Relaxed structures: R-3m Sb(0001) on F-43m AlP(110)

5 cells of Sb(0001) on 4 of AlP(110), with [10-10] along [1-10]; the film is strained by +3.0% and +0.9% in the plane and −2.7% along its normal. The learned potential PET-MAD placed the film on the substrate, for up to three pairs of terminations. DFT then relaxed up to 6 Å on each side of the interface, with the rest of the substrate held and the rest of the film rigid, and the same atoms of each slab alone.

The interface (Al40P40Sb40), relaxed in r2SCAN+rVV10:
120
Lattice="-7.7267 0 0 -3.8633 -10.9272 0 0 0 46.08" pbc="T T F"
P -7.732 -9.705 6.739
P -3.868 -9.705 6.739
P -7.732 -4.241 6.739
P -3.868 -4.241 6.739
Al -9.663 -8.601 7.347
Al -5.799 -8.601 7.347
Al -5.799 -3.137 7.347
Al -1.936 -3.137 7.347
Al -7.728 -10.924 8.761
Al -3.864 -10.924 8.761
Al -7.728 -5.461 8.761
Al -3.864 -5.461 8.761
P -9.66 -6.829 8.856
P -5.797 -6.829 8.856
P -5.797 -1.365 8.856
P -1.934 -1.365 8.856
P -7.727 -9.585 10.755
P -3.863 -9.585 10.755
Al -9.657 -8.21 10.793
Al -5.794 -8.21 10.793
P -7.727 -4.122 10.755
P -3.863 -4.122 10.755
Al -5.794 -2.747 10.793
Al -1.93 -2.747 10.793
P -9.658 -6.83 12.701
P -5.795 -6.83 12.701
Al -7.727 -5.464 12.701
Al -3.863 -5.464 12.701
P -5.795 -1.366 12.701
P -1.932 -1.366 12.701
Al -3.863 0 12.701
Al 0 0 12.701
P -7.727 -9.561 14.633
P -3.863 -9.561 14.633
Al -9.658 -8.195 14.633
Al -5.795 -8.195 14.633
P -7.727 -4.098 14.633
P -3.863 -4.098 14.633
Al -5.795 -2.732 14.633
Al -1.932 -2.732 14.633
P -9.658 -6.83 16.565
P -5.795 -6.83 16.565
Al -7.727 -5.464 16.565
Al -3.863 -5.464 16.565
P -5.795 -1.366 16.565
P -1.932 -1.366 16.565
Al -3.863 0 16.565
Al 0 0 16.565
P -7.727 -9.561 18.496
P -3.863 -9.561 18.496
Al -9.658 -8.195 18.496
Al -5.795 -8.195 18.496
P -7.727 -4.098 18.496
P -3.863 -4.098 18.496
Al -5.795 -2.732 18.496
Al -1.932 -2.732 18.496
Al -3.868 -10.922 20.444
P -9.665 -6.834 20.435
P -5.794 -6.824 20.42
Al -7.731 -5.469 20.42
Al -3.864 -5.454 20.445
P -5.801 -1.378 20.428
P -1.933 -1.386 20.447
Al -3.866 -0.026 20.386
P -7.731 -9.539 22.289
P -7.726 -4.072 22.342
P -3.873 -9.527 22.38
Al -9.655 -8.169 22.399
Al -5.812 -8.167 22.369
P -3.874 -4.123 22.428
Al -5.791 -2.726 22.384
Al -1.945 -2.739 22.413
Al -3.863 -0.321 23.831
Al -3.901 -5.78 24.138
Al -7.728 -5.58 24.121
Al -7.758 -0.157 24.142
P -5.816 -1.442 24.347
P -5.878 -6.987 24.378
P -9.612 -6.926 24.388
P -1.945 -1.482 24.406
Sb -7.907 -8.296 26.621
Sb -7.88 -3.941 26.699
Sb -3.984 -1.767 26.819
Sb -4.023 -10.378 26.871
Sb -4.03 -5.931 26.966
Sb -6.673 -6.105 28.238
Sb -6.593 -1.711 28.23
Sb -6.592 -10.434 28.27
Sb -10.388 -8.207 28.25
Sb -2.593 -3.87 28.366
Sb -9.169 -10.452 30.492
Sb -5.302 -8.28 30.489
Sb -9.164 -6.052 30.491
Sb -5.308 -3.894 30.503
Sb -1.42 -1.679 30.479
Sb -4.004 -10.443 31.972
Sb -7.868 -8.257 31.972
Sb -4.004 -6.072 31.972
Sb -7.868 -3.886 31.972
Sb -4.004 -1.701 31.972
Sb -6.58 -10.443 34.173
Sb -10.443 -8.257 34.173
Sb -6.58 -6.072 34.173
Sb -2.717 -3.886 34.173
Sb -6.58 -1.701 34.173
Sb -9.145 -10.446 35.623
Sb -5.282 -8.26 35.623
Sb -9.145 -6.075 35.623
Sb -5.282 -3.889 35.623
Sb -1.419 -1.704 35.623
Sb -3.965 -10.44 37.904
Sb -7.828 -8.255 37.904
Sb -3.965 -6.069 37.904
Sb -7.828 -3.884 37.904
Sb -3.965 -1.698 37.904
Sb -6.524 -10.442 39.363
Sb -10.387 -8.257 39.363
Sb -6.524 -6.071 39.363
Sb -2.661 -3.886 39.363
Sb -6.524 -1.7 39.363

The strained slab of R-3m Sb(0001) alone (Sb40), relaxed in r2SCAN+rVV10:
40
Lattice="-7.7267 0 0 -3.8633 -10.9272 0 0 0 25.6" pbc="T T F"
Sb -4.018 -10.437 6.491
Sb -7.881 -8.252 6.491
Sb -4.018 -6.066 6.491
Sb -7.881 -3.881 6.491
Sb -4.018 -1.695 6.491
Sb -6.594 -10.432 7.98
Sb -10.457 -8.247 7.98
Sb -6.594 -6.061 7.98
Sb -2.73 -3.876 7.98
Sb -6.594 -1.691 7.98
Sb -9.145 -10.435 10.233
Sb -5.282 -8.25 10.233
Sb -9.145 -6.064 10.233
Sb -5.282 -3.879 10.233
Sb -1.418 -1.694 10.233
Sb -3.991 -10.431 11.707
Sb -7.855 -8.246 11.707
Sb -3.991 -6.06 11.707
Sb -7.855 -3.875 11.707
Sb -3.991 -1.689 11.707
Sb -6.567 -10.431 13.908
Sb -10.43 -8.246 13.908
Sb -6.567 -6.06 13.908
Sb -2.704 -3.875 13.908
Sb -6.567 -1.689 13.908
Sb -9.132 -10.434 15.358
Sb -5.269 -8.248 15.358
Sb -9.132 -6.063 15.358
Sb -5.269 -3.878 15.358
Sb -1.406 -1.692 15.358
Sb -3.952 -10.428 17.639
Sb -7.815 -8.243 17.639
Sb -3.952 -6.057 17.639
Sb -7.815 -3.872 17.639
Sb -3.952 -1.687 17.639
Sb -6.511 -10.431 19.098
Sb -10.374 -8.245 19.098
Sb -6.511 -6.06 19.098
Sb -2.648 -3.874 19.098
Sb -6.511 -1.689 19.098
